Relaxed structures from a DFT study of the Si-terminated fluorite CoSi2(111) / C54 TiSi2(001) junction

They can include metastable forms and reference structures, such as a clean host or a free molecule. Learned potentials proposed many of the starting structures, and made any amorphous part.

The stack (Co28Si94Ti19), relaxed in r2SCAN under constraints:
141
Lattice="9.7297 0 0 -4.8862 8.4384 0 0 0 35" pbc="T T F"
Si 2.097 0.395 6.5
Si 8.348 1.601 6.5
Si 4.87 2.806 6.5
Si 1.393 4.011 6.5
Si -2.085 5.217 6.5
Si 4.166 6.422 6.5
Si 0.688 7.628 6.5
Co 6.262 1.2 7.317
Co 2.784 2.405 7.317
Co -0.694 3.611 7.317
Co 5.558 4.816 7.317
Co 2.08 6.022 7.317
Co -1.398 7.227 7.317
Co -4.876 8.433 7.317
Si 4.176 0.799 8.134
Si 0.698 2.005 8.134
Si 6.95 3.21 8.134
Si 3.472 4.416 8.134
Si -0.006 5.621 8.134
Si -3.484 6.827 8.134
Si 2.768 8.032 8.134
Si 6.262 1.2 9.624
Si 2.784 2.406 9.624
Si -0.694 3.611 9.624
Si 5.558 4.817 9.624
Si 2.08 6.022 9.624
Si -1.398 7.228 9.624
Si -4.876 8.433 9.624
Co 4.176 0.8 10.441
Co 0.698 2.005 10.441
Co 6.949 3.211 10.441
Co 3.471 4.416 10.441
Co -0.006 5.622 10.441
Co -3.484 6.827 10.441
Co 2.767 8.033 10.441
Si 2.089 0.399 11.258
Si 8.341 1.604 11.258
Si 4.863 2.81 11.258
Si 1.385 4.015 11.258
Si -2.093 5.221 11.258
Si 4.159 6.426 11.258
Si 0.681 7.632 11.258
Si 4.17 0.786 12.734
Si 0.707 2.008 12.738
Si 6.949 3.198 12.748
Si 3.496 4.42 12.736
Si 0.017 5.623 12.74
Si -3.506 6.858 12.74
Si 2.748 8.029 12.723
Co -2.096 5.25 13.522
Co 2.086 0.417 13.63
Co 8.349 1.57 13.574
Co 4.861 2.777 13.609
Co 1.427 4.018 13.588
Co 4.131 6.461 13.611
Co 0.681 7.63 13.612
Si -0.701 3.618 14.259
Si 5.541 4.834 14.285
Si 6.277 1.184 14.402
Si 2.773 2.412 14.415
Si 2.063 6.022 14.423
Si -1.409 7.248 14.39
Si -4.869 8.437 14.432
Si 8.385 1.533 15.846
Si -2.091 5.271 15.761
Si 2.077 0.429 15.901
Si 4.829 2.769 15.855
Si 1.423 3.993 15.865
Si 4.092 6.502 15.902
Si 0.681 7.609 15.876
Co -0.712 3.587 16.502
Co 5.482 4.841 16.564
Co -1.407 7.246 16.761
Co 0.042 0.035 16.92
Co 6.329 1.137 16.851
Co 2.78 2.405 16.944
Co 1.998 6.015 16.867
Si 6.925 3.265 17.051
Si 3.497 4.457 17.348
Si 4.23 0.831 17.38
Si -0.109 5.458 17.409
Si -3.516 6.766 17.36
Si 0.62 2.205 17.575
Si 2.826 7.949 17.657
Ti 2.23 0.417 18.796
Si 6.073 4.707 18.809
Ti 0.53 7.545 18.828
Si 6.116 1.642 19.047
Si -1.731 6.211 18.99
Si 9.299 0.667 19.13
Ti -1.404 3.294 19.061
Si 2.159 5.585 19.113
Si 3.581 2.843 19.203
Ti 0.761 3.148 20.947
Si 0.829 0.064 21.031
Si 5.666 0.346 21.049
Si 8.065 1.743 21.041
Ti 5.666 3.253 20.952
Si 3.315 4.683 21.009
Si 0.674 5.959 21.011
Si 5.551 6.001 21.001
Ti 3.159 7.382 20.951
Si 3.028 1.507 21.059
Si -1.549 4.673 21.102
Ti -1.603 7.4 21.159
Ti -0.407 1.032 23.139
Ti 4.412 1.06 23.144
Si 2.02 2.505 23.092
Si 6.902 2.502 23.139
Si -0.456 3.819 23.148
Ti 1.991 5.272 23.131
Si 4.442 6.679 23.135
Si 1.98 8.064 23.135
Si 4.38 3.83 23.152
Ti -2.89 5.286 23.157
Si -0.385 6.696 23.211
Si -2.923 8.05 23.214
Ti 2.008 1.052 25.288
Ti 6.873 1.052 25.288
Si -0.401 2.474 25.288
Si 4.464 2.474 25.288
Si 1.974 3.849 25.288
Si 6.839 3.849 25.288
Ti -0.435 5.271 25.288
Ti 4.43 5.271 25.288
Si -2.844 6.694 25.288
Si 2.021 6.694 25.288
Si -0.469 8.069 25.288
Si 4.396 8.069 25.288
Si 3.253 0.365 27.407
Si 8.118 0.365 27.407
Si 0.763 1.74 27.407
Si 5.628 1.74 27.407
Ti -1.646 3.162 27.407
Ti 3.219 3.162 27.407
Si 0.81 4.584 27.407
Si 5.675 4.584 27.407
Si -1.68 5.959 27.407
Si 3.185 5.959 27.407
Ti -4.089 7.381 27.407
Ti 0.776 7.381 27.407

The stack (Co28Si94Ti19), relaxed in r2SCAN under constraints:
141
Lattice="9.7297 0 0 -4.8862 8.4384 0 0 0 35" pbc="T T F"
Si 2.097 0.395 6.5
Si 8.348 1.601 6.5
Si 4.87 2.806 6.5
Si 1.393 4.011 6.5
Si -2.085 5.217 6.5
Si 4.166 6.422 6.5
Si 0.688 7.628 6.5
Co 6.262 1.2 7.317
Co 2.784 2.405 7.317
Co -0.694 3.611 7.317
Co 5.558 4.816 7.317
Co 2.08 6.022 7.317
Co -1.398 7.227 7.317
Co -4.876 8.433 7.317
Si 4.176 0.799 8.134
Si 0.698 2.005 8.134
Si 6.95 3.21 8.134
Si 3.472 4.416 8.134
Si -0.006 5.621 8.134
Si -3.484 6.827 8.134
Si 2.768 8.032 8.134
Si 6.262 1.2 9.624
Si 2.784 2.406 9.624
Si -0.694 3.611 9.624
Si 5.558 4.817 9.624
Si 2.08 6.022 9.624
Si -1.398 7.228 9.624
Si -4.876 8.433 9.624
Co 4.176 0.8 10.441
Co 0.698 2.005 10.441
Co 6.949 3.211 10.441
Co 3.471 4.416 10.441
Co -0.006 5.622 10.441
Co -3.484 6.827 10.441
Co 2.767 8.033 10.441
Si 2.089 0.399 11.258
Si 8.341 1.604 11.258
Si 4.863 2.81 11.258
Si 1.385 4.015 11.258
Si -2.093 5.221 11.258
Si 4.159 6.426 11.258
Si 0.681 7.632 11.258
Si 4.171 0.788 12.735
Si 0.708 2.011 12.738
Si 6.949 3.201 12.748
Si 3.497 4.423 12.736
Si 0.018 5.626 12.74
Si -3.506 6.861 12.741
Si 2.749 8.031 12.724
Co -2.096 5.254 13.522
Co 2.087 0.42 13.629
Co 8.349 1.573 13.574
Co 4.861 2.78 13.608
Co 1.427 4.021 13.588
Co 4.131 6.464 13.613
Co 0.682 7.632 13.613
Si -0.701 3.621 14.258
Si 5.542 4.836 14.285
Si 0.017 0.003 14.433
Si 6.278 1.187 14.403
Si 2.774 2.416 14.415
Si 2.064 6.025 14.426
Si -1.407 7.252 14.39
Si 8.386 1.539 15.847
Si -2.091 5.278 15.761
Si 2.077 0.433 15.9
Si 4.831 2.775 15.853
Si 1.424 3.999 15.864
Si 4.09 6.508 15.905
Si 0.683 7.612 15.879
Co -0.712 3.595 16.5
Co 5.483 4.848 16.564
Co 6.329 1.144 16.848
Co -1.405 7.252 16.763
Co 0.043 0.043 16.92
Co 2.781 2.411 16.937
Co 1.999 6.019 16.874
Si 6.925 3.271 17.053
Si 4.232 0.838 17.38
Si 3.498 4.462 17.35
Si -0.109 5.464 17.413
Si -3.515 6.773 17.36
Si 0.621 2.214 17.574
Si 2.826 7.955 17.66
Ti 2.229 0.427 18.795
Si 6.075 4.717 18.809
Ti 0.536 7.555 18.828
Si 6.121 1.652 19.046
Si -1.729 6.224 18.99
Si 9.296 0.68 19.128
Ti -1.399 3.308 19.061
Si 2.123 5.551 19.121
Si 3.598 2.84 19.193
Ti 0.762 3.171 20.944
Ti 3.155 7.389 20.946
Si 0.826 0.076 21.03
Si 5.663 0.357 21.048
Si 8.066 1.758 21.042
Ti 5.665 3.265 20.952
Si 3.319 4.697 21.009
Si 0.669 5.984 21.021
Si 5.548 6.013 20.998
Si 3.022 1.524 21.059
Si -1.551 4.687 21.1
Ti -1.606 7.413 21.158
Ti -0.406 1.049 23.139
Ti 4.413 1.077 23.143
Si 2.02 2.523 23.092
Si 6.904 2.518 23.138
Si -0.454 3.836 23.148
Ti 1.993 5.29 23.132
Si 4.442 6.695 23.132
Si 1.983 8.082 23.135
Si 4.382 3.846 23.153
Ti -2.89 5.303 23.156
Si -0.387 6.714 23.212
Si -2.923 8.068 23.214
Ti 2.009 1.066 25.288
Ti 6.874 1.066 25.288
Si -0.4 2.488 25.288
Si 4.465 2.488 25.288
Si 1.975 3.863 25.288
Si 6.84 3.863 25.288
Ti -0.434 5.285 25.288
Ti 4.431 5.285 25.288
Si -2.843 6.708 25.288
Si 2.022 6.708 25.288
Si -0.468 8.083 25.288
Si 4.397 8.083 25.288
Si 3.254 0.379 27.407
Si 8.119 0.379 27.407
Si 0.764 1.754 27.407
Si 5.629 1.754 27.407
Ti -1.645 3.176 27.407
Ti 3.22 3.176 27.407
Si 0.811 4.598 27.407
Si 5.676 4.598 27.407
Si -1.679 5.973 27.407
Si 3.186 5.973 27.407
Ti -4.088 7.395 27.407
Ti 0.777 7.395 27.407

The stack (Co28Si96Ti20), relaxed in r2SCAN under constraints:
144
Lattice="9.7297 0 0 -4.8862 8.4384 0 0 0 35" pbc="T T F"
Si 2.097 0.395 6.5
Si 8.348 1.601 6.5
Si 4.87 2.806 6.5
Si 1.393 4.011 6.5
Si -2.085 5.217 6.5
Si 4.166 6.422 6.5
Si 0.688 7.628 6.5
Co 6.262 1.2 7.317
Co 2.784 2.405 7.317
Co -0.694 3.611 7.317
Co 5.558 4.816 7.317
Co 2.08 6.022 7.317
Co -1.398 7.227 7.317
Co -4.876 8.433 7.317
Si 4.176 0.799 8.134
Si 0.698 2.005 8.134
Si 6.95 3.21 8.134
Si 3.472 4.416 8.134
Si -0.006 5.621 8.134
Si -3.484 6.827 8.134
Si 2.768 8.032 8.134
Si 6.262 1.2 9.624
Si 2.784 2.406 9.624
Si -0.694 3.611 9.624
Si 5.558 4.817 9.624
Si 2.08 6.022 9.624
Si -1.398 7.228 9.624
Si -4.876 8.433 9.624
Co 4.176 0.8 10.441
Co 0.698 2.005 10.441
Co 6.949 3.211 10.441
Co 3.471 4.416 10.441
Co -0.006 5.622 10.441
Co -3.484 6.827 10.441
Co 2.767 8.033 10.441
Si 2.089 0.399 11.258
Si 8.341 1.604 11.258
Si 4.863 2.81 11.258
Si 1.385 4.015 11.258
Si -2.093 5.221 11.258
Si 4.159 6.426 11.258
Si 0.681 7.632 11.258
Si 0.72 2.028 12.741
Si 6.959 3.198 12.727
Si 3.481 4.43 12.717
Si -0.035 5.639 12.741
Si -3.502 6.825 12.729
Si 2.786 8.004 12.742
Si 4.178 0.804 12.763
Co 8.361 1.581 13.539
Co 2.067 0.385 13.58
Co 4.871 2.842 13.582
Co 1.41 4.073 13.562
Co -2.134 5.223 13.611
Co 0.698 7.627 13.594
Co 4.165 6.402 13.665
Si 6.254 1.219 14.337
Si 2.773 2.409 14.319
Si -0.687 3.613 14.273
Si 5.541 4.811 14.391
Si -1.393 7.242 14.357
Si 4.838 8.419 14.415
Si 2.084 6.062 14.457
Si 8.362 1.588 15.789
Si 1.422 4.083 15.82
Si 2.055 0.365 15.867
Si 4.834 2.887 15.885
Si -2.155 5.215 15.884
Si 4.188 6.354 15.945
Si 0.725 7.664 15.897
Co -0.659 3.614 16.538
Co 6.262 1.299 16.611
Co 2.729 2.408 16.58
Co -1.382 7.201 16.649
Co 4.751 8.37 16.816
Co 2.167 6.094 16.979
Si 4.154 0.856 17.267
Si 0.685 2.027 17.272
Si 7.061 3.226 17.271
Co 5.473 4.789 17.265
Si -0.004 5.581 17.279
Si -3.407 6.85 17.451
Si 3.254 4.251 17.624
Si 2.679 8.257 17.559
Si -0.656 3.659 18.962
Si -0.207 0.729 19.178
Ti 4.268 6.477 19.2
Si 6.791 4.911 19.331
Si 1.668 5.117 19.307
Ti 6.674 2.068 19.442
Ti 2.117 2.236 19.404
Si 4.538 3.777 19.514
Ti -0.711 6.431 19.532
Si 4.315 0.593 19.571
Si 1.626 7.782 19.586
Si -2.932 7.944 19.565
Ti -0.56 2.187 21.375
Si 4.359 7.846 21.443
Ti 4.331 2.212 21.524
Si 1.932 3.649 21.51
Si 6.788 3.599 21.501
Si 4.272 5.09 21.511
Si 6.776 0.744 21.566
Si 1.858 0.83 21.605
Si -0.598 4.944 21.567
Ti -2.97 6.393 21.563
Ti 1.861 6.369 21.574
Si -0.539 7.75 21.669
Si 0.683 1.547 23.63
Si 5.588 1.511 23.649
Si 3.054 2.886 23.637
Si 7.954 2.861 23.621
Ti 5.552 4.309 23.631
Si 5.488 7.111 23.636
Ti 3.103 0.088 23.696
Ti 8.002 0.075 23.66
Ti 0.694 4.304 23.662
Si -1.718 5.713 23.664
Si 3.157 5.736 23.672
Si 0.674 7.1 23.699
Ti 0.688 0.085 25.79
Ti 5.552 0.085 25.79
Si 3.144 1.507 25.79
Si 8.008 1.507 25.79
Si 0.653 2.882 25.79
Si 5.518 2.882 25.79
Ti -1.756 4.304 25.79
Ti 3.109 4.304 25.79
Si 0.7 5.726 25.79
Si 5.565 5.726 25.79
Si -1.79 7.101 25.79
Si 3.075 7.101 25.79
Si 4.307 0.772 27.909
Si 9.172 0.772 27.909
Ti 1.898 2.194 27.909
Ti 6.763 2.194 27.909
Si -0.51 3.617 27.909
Si 4.354 3.617 27.909
Si 1.864 4.991 27.909
Si 6.729 4.991 27.909
Ti -0.545 6.414 27.909
Ti 4.32 6.414 27.909
Si -2.954 7.836 27.909
Si 1.911 7.836 27.909

The stack (Co28Si96Ti20), relaxed in r2SCAN under constraints:
144
Lattice="9.7297 0 0 -4.8862 8.4384 0 0 0 35" pbc="T T F"
Si 2.097 0.395 6.5
Si 8.348 1.601 6.5
Si 4.87 2.806 6.5
Si 1.393 4.011 6.5
Si -2.085 5.217 6.5
Si 4.166 6.422 6.5
Si 0.688 7.628 6.5
Co 6.262 1.2 7.317
Co 2.784 2.405 7.317
Co -0.694 3.611 7.317
Co 5.558 4.816 7.317
Co 2.08 6.022 7.317
Co -1.398 7.227 7.317
Co -4.876 8.433 7.317
Si 4.176 0.799 8.134
Si 0.698 2.005 8.134
Si 6.95 3.21 8.134
Si 3.472 4.416 8.134
Si -0.006 5.621 8.134
Si -3.484 6.827 8.134
Si 2.768 8.032 8.134
Si 6.262 1.2 9.624
Si 2.784 2.406 9.624
Si -0.694 3.611 9.624
Si 5.558 4.817 9.624
Si 2.08 6.022 9.624
Si -1.398 7.228 9.624
Si -4.876 8.433 9.624
Co 4.176 0.8 10.441
Co 0.698 2.005 10.441
Co 6.949 3.211 10.441
Co 3.471 4.416 10.441
Co -0.006 5.622 10.441
Co -3.484 6.827 10.441
Co 2.767 8.033 10.441
Si 2.089 0.399 11.258
Si 8.341 1.604 11.258
Si 4.863 2.81 11.258
Si 1.385 4.015 11.258
Si -2.093 5.221 11.258
Si 4.159 6.426 11.258
Si 0.681 7.632 11.258
Si 4.201 0.818 12.723
Si 0.686 1.973 12.74
Si 6.958 3.249 12.743
Si 3.464 4.394 12.743
Si -0.018 5.632 12.726
Si -3.47 6.807 12.717
Si 2.754 8.032 12.752
Co 1.334 4.002 13.549
Co 4.183 6.401 13.535
Co 2.119 0.365 13.581
Co 8.311 1.625 13.582
Co 4.893 2.817 13.628
Co 0.665 7.644 13.634
Co -2.079 5.244 13.689
Si 2.765 2.412 14.268
Si 2.086 6.015 14.301
Si -1.386 7.234 14.332
Si 4.832 8.435 14.29
Si 6.255 1.192 14.438
Si -0.739 3.608 14.436
Si 5.571 4.828 14.431
Si 1.323 3.985 15.791
Si 4.182 6.404 15.789
Si 2.128 0.305 15.851
Si 8.302 1.605 15.863
Si 4.92 2.842 15.907
Si 0.636 7.581 15.934
Si -2.05 5.333 16.005
Co 0.015 0.004 16.541
Co 2.756 2.401 16.523
Co 2.099 5.98 16.554
Co 6.247 1.131 16.898
Co -0.767 3.638 16.884
Co 5.594 4.896 16.872
Si 4.072 0.869 17.236
Si 0.711 1.971 17.253
Si 3.405 4.366 17.263
Si 2.879 7.908 17.321
Co -1.338 7.167 17.438
Si 6.892 3.175 17.485
Si 0.207 5.511 17.483
Si -3.624 6.983 17.559
Si 7.187 1.04 19.011
Si 2.436 2.37 19.033
Si 4.778 5.195 18.997
Si -0.026 3.52 19.206
Ti -2.347 5.092 19.237
Ti 0.04 0.768 19.382
Ti 2.159 5.084 19.409
Si -2.457 7.772 19.444
Si -0.085 6.626 19.524
Ti 4.732 0.751 19.56
Si 3.429 7.208 19.815
Si 5.902 3.037 19.882
Ti 2.36 0.846 21.44
Ti 7.219 0.843 21.528
Si -0.021 2.252 21.451
Si 2.31 3.602 21.483
Ti -0.088 5.009 21.487
Ti 4.786 5.007 21.521
Si -2.533 6.417 21.484
Si 7.319 3.756 21.575
Si 2.257 6.313 21.648
Si -0.076 7.84 21.633
Si 4.857 7.949 21.591
Si 4.675 2.142 21.663
Si 8.482 0.141 23.635
Si 1.101 1.513 23.627
Ti -1.263 2.93 23.634
Si 1.183 4.36 23.632
Si 6.039 4.351 23.632
Si -1.309 5.741 23.634
Si 3.583 0.165 23.651
Si 6.002 1.535 23.653
Ti 3.56 2.968 23.676
Si 3.567 5.748 23.651
Ti -3.716 7.141 23.656
Ti 1.142 7.176 23.692
Si 1.179 0.148 25.784
Si 6.043 0.148 25.784
Si 3.553 1.523 25.784
Si 8.418 1.523 25.784
Ti 1.144 2.945 25.784
Ti 6.009 2.945 25.784
Si -1.265 4.367 25.784
Si 3.6 4.367 25.784
Si 1.11 5.742 25.784
Si 5.975 5.742 25.784
Ti -1.299 7.164 25.784
Ti 3.566 7.164 25.784
Ti -0.067 0.835 27.903
Ti 4.798 0.835 27.903
Si 2.389 2.257 27.903
Si 7.254 2.257 27.903
Si -0.101 3.632 27.903
Si 4.764 3.632 27.903
Ti -2.51 5.054 27.903
Ti 2.355 5.054 27.903
Si -0.054 6.477 27.903
Si 4.811 6.477 27.903
Si -2.544 7.852 27.903
Si 2.321 7.852 27.903

The stack (Co28Si94Ti19), relaxed in r2SCAN under constraints:
141
Lattice="9.7297 0 0 -4.8862 8.4384 0 0 0 35" pbc="T T F"
Si 2.097 0.395 6.5
Si 8.348 1.601 6.5
Si 4.87 2.806 6.5
Si 1.393 4.011 6.5
Si -2.085 5.217 6.5
Si 4.166 6.422 6.5
Si 0.688 7.628 6.5
Co 6.262 1.2 7.317
Co 2.784 2.405 7.317
Co -0.694 3.611 7.317
Co 5.558 4.816 7.317
Co 2.08 6.022 7.317
Co -1.398 7.227 7.317
Co -4.876 8.433 7.317
Si 4.176 0.799 8.134
Si 0.698 2.005 8.134
Si 6.95 3.21 8.134
Si 3.472 4.416 8.134
Si -0.006 5.621 8.134
Si -3.484 6.827 8.134
Si 2.768 8.032 8.134
Si 6.262 1.2 9.624
Si 2.784 2.406 9.624
Si -0.694 3.611 9.624
Si 5.558 4.817 9.624
Si 2.08 6.022 9.624
Si -1.398 7.228 9.624
Si -4.876 8.433 9.624
Co 4.176 0.8 10.441
Co 0.698 2.005 10.441
Co 6.949 3.211 10.441
Co 3.471 4.416 10.441
Co -0.006 5.622 10.441
Co -3.484 6.827 10.441
Co 2.767 8.033 10.441
Si 2.089 0.399 11.258
Si 8.341 1.604 11.258
Si 4.863 2.81 11.258
Si 1.385 4.015 11.258
Si -2.093 5.221 11.258
Si 4.159 6.426 11.258
Si 0.681 7.632 11.258
Si 0.711 2.01 12.745
Si 6.958 3.205 12.746
Si 3.499 4.425 12.737
Si -0.014 5.639 12.735
Si -3.518 6.841 12.732
Si 2.76 8.023 12.727
Si 4.174 0.792 12.755
Co 1.41 4.047 13.549
Co -2.12 5.254 13.548
Co 2.077 0.386 13.604
Co 8.35 1.569 13.574
Co 4.879 2.806 13.587
Co 4.137 6.444 13.629
Co 0.689 7.625 13.609
Si 2.771 2.414 14.338
Si -0.702 3.623 14.25
Si 6.264 1.203 14.39
Si 5.532 4.826 14.377
Si 2.067 6.032 14.429
Si -1.404 7.245 14.4
Si -4.874 8.429 14.434
Si 8.39 1.569 15.844
Si 1.393 4.06 15.817
Si -2.131 5.264 15.797
Si 2.069 0.392 15.899
Si 4.865 2.803 15.861
Si 4.105 6.44 15.905
Si 0.69 7.613 15.877
Co -0.718 3.629 16.476
Co 2.734 2.421 16.62
Co 5.482 4.851 16.737
Co 6.279 1.181 16.754
Co -1.354 7.236 16.783
Co 2.026 6.045 16.943
Co -4.85 8.42 16.929
Si 6.99 3.245 17.209
Si 4.123 0.868 17.302
Si 0.662 2.17 17.416
Si 3.411 4.301 17.418
Si -0.085 5.486 17.422
Si -3.423 6.836 17.438
Si 2.791 8.078 17.447
Si 6.281 4.832 18.912
Ti 4.141 6.285 18.851
Ti 0.74 7.77 18.926
Si -0.298 0.774 19.116
Si 6.981 1.589 19.146
Si -1.57 6.452 19.053
Ti -1.156 3.666 19.165
Si 1.635 5.199 19.171
Si 4.451 1.623 19.505
Si 5.771 6.631 21.039
Si 1.023 0.802 21.137
Ti 5.773 3.565 21.064
Si 3.321 4.977 21.052
Ti 3.32 7.858 21.104
Si 5.908 0.677 21.244
Si 3.124 2.349 21.232
Si 8.244 2.254 21.249
Ti 0.868 3.617 21.194
Si -1.476 5.088 21.219
Si 0.879 6.446 21.159
Ti -1.456 7.968 21.153
Si 4.503 4.348 23.211
Si 4.61 7.145 23.23
Si 2.099 0.093 23.291
Si 7.075 0.074 23.32
Ti -0.266 1.512 23.3
Ti 4.555 1.529 23.263
Si 2.132 3.002 23.347
Si 6.995 2.953 23.264
Si -0.357 4.324 23.309
Ti 2.139 5.744 23.26
Ti -2.78 5.759 23.253
Si -0.275 7.173 23.293
Si 4.545 0.107 25.417
Si 9.41 0.107 25.417
Ti 2.136 1.529 25.417
Ti 7.001 1.529 25.417
Si -0.272 2.952 25.417
Si 4.593 2.952 25.417
Si 2.102 4.326 25.417
Si 6.967 4.326 25.417
Ti -0.307 5.749 25.417
Ti 4.558 5.749 25.417
Si -2.715 7.171 25.417
Si 2.149 7.171 25.417
Si 3.382 0.842 27.536
Si 8.246 0.842 27.536
Si 0.891 2.217 27.536
Si 5.756 2.217 27.536
Ti -1.518 3.639 27.536
Ti 3.347 3.639 27.536
Si 0.939 5.061 27.536
Si 5.803 5.061 27.536
Si -1.552 6.436 27.536
Si 3.313 6.436 27.536
Ti -3.961 7.858 27.536
Ti 0.904 7.858 27.536

The stack (Co27Si92Ti19), relaxed in r2SCAN under constraints:
138
Lattice="9.7297 0 0 -4.8862 8.4384 0 0 0 35" pbc="T T F"
Si 2.097 0.395 6.5
Si 8.348 1.601 6.5
Si 4.87 2.806 6.5
Si 1.393 4.011 6.5
Si -2.085 5.217 6.5
Si 4.166 6.422 6.5
Si 0.688 7.628 6.5
Co 6.262 1.2 7.317
Co 2.784 2.405 7.317
Co -0.694 3.611 7.317
Co 5.558 4.816 7.317
Co 2.08 6.022 7.317
Co -1.398 7.227 7.317
Co -4.876 8.433 7.317
Si 4.176 0.799 8.134
Si 0.698 2.005 8.134
Si 6.95 3.21 8.134
Si 3.472 4.416 8.134
Si -0.006 5.621 8.134
Si -3.484 6.827 8.134
Si 2.768 8.032 8.134
Si 6.262 1.2 9.624
Si 2.784 2.406 9.624
Si -0.694 3.611 9.624
Si 5.558 4.817 9.624
Si 2.08 6.022 9.624
Si -1.398 7.228 9.624
Si -4.876 8.433 9.624
Co 4.176 0.8 10.441
Co 0.698 2.005 10.441
Co 6.949 3.211 10.441
Co 3.471 4.416 10.441
Co -0.006 5.622 10.441
Co -3.484 6.827 10.441
Co 2.767 8.033 10.441
Si 2.089 0.399 11.258
Si 8.341 1.604 11.258
Si 4.863 2.81 11.258
Si 1.385 4.015 11.258
Si -2.093 5.221 11.258
Si 4.159 6.426 11.258
Si 0.681 7.632 11.258
Si 4.169 0.786 12.737
Si 0.694 1.999 12.726
Si 6.941 3.192 12.725
Si 3.471 4.411 12.746
Si 0.017 5.621 12.723
Si -3.489 6.825 12.745
Si 2.766 8.058 12.745
Co 2.077 0.405 13.583
Co 8.35 1.617 13.639
Co 4.864 2.778 13.591
Co 1.39 4.002 13.608
Co -2.066 5.203 13.551
Co 4.14 6.448 13.586
Co 0.68 7.634 13.59
Si -0.703 3.606 14.31
Si 5.55 4.824 14.274
Si 9.722 0.01 14.433
Si 6.281 1.194 14.415
Si 2.793 2.399 14.4
Si 2.064 6.022 14.371
Si -1.411 7.224 14.355
Si 2.091 0.382 15.832
Si 1.353 3.936 15.847
Si -2.113 5.163 15.808
Si 4.875 2.768 15.869
Si 4.087 6.463 15.857
Si 0.713 7.664 15.854
Si 8.352 1.661 15.979
Co 5.534 4.798 16.55
Co -1.372 7.191 16.655
Co 0.027 0.032 16.776
Co 6.313 1.205 16.793
Co 2.644 2.386 16.835
Co 1.933 5.958 16.762
Si 3.493 4.428 17.22
Si -3.547 6.789 17.222
Si 4.19 0.86 17.303
Si -0.195 5.243 17.327
Si 2.845 7.965 17.587
Si 0.424 2.209 17.693
Ti -1.885 3.433 18.314
Ti 2.152 0.361 18.642
Ti 0.474 7.505 18.639
Si 5.688 4.734 18.726
Si -1.788 6.189 18.797
Si 6.417 1.397 19.006
Si 2.01 5.464 18.973
Si 3.093 2.991 19.081
Ti 0.688 3.202 20.549
Si 8.087 1.856 20.628
Ti 2.995 7.376 20.638
Si 0.64 0.3 20.72
Si -1.726 4.567 20.717
Si 5.415 6.128 20.695
Si 5.418 0.344 20.845
Si 2.992 1.505 20.836
Ti 5.487 3.229 20.761
Si 0.498 5.94 20.795
Si 3.24 4.744 20.887
Ti -1.746 7.391 20.928
Ti -0.572 1.075 22.838
Si 1.865 2.519 22.803
Si 6.797 2.496 22.815
Si -0.565 3.846 22.828
Ti -3.024 5.318 22.835
Si 1.839 8.108 22.836
Ti 4.29 1.095 22.917
Si 4.275 3.862 22.92
Ti 1.851 5.305 22.9
Si -0.526 6.716 22.948
Si 4.261 6.719 22.854
Si -3.113 8.125 22.901
Ti 1.868 1.085 25.009
Ti 6.733 1.085 25.009
Si -0.541 2.507 25.009
Si 4.324 2.507 25.009
Si 1.833 3.882 25.009
Si 6.698 3.882 25.009
Ti -0.575 5.304 25.009
Ti 4.289 5.304 25.009
Si -2.984 6.726 25.009
Si 1.881 6.726 25.009
Si -0.61 8.101 25.009
Si 4.255 8.101 25.009
Si 3.113 0.397 27.128
Si 7.978 0.397 27.128
Si 0.623 1.772 27.128
Si 5.487 1.772 27.128
Ti -1.786 3.194 27.128
Ti 3.079 3.194 27.128
Si 0.67 4.616 27.128
Si 5.535 4.616 27.128
Si -1.821 5.991 27.128
Si 3.044 5.991 27.128
Ti -4.229 7.413 27.128
Ti 0.635 7.413 27.128
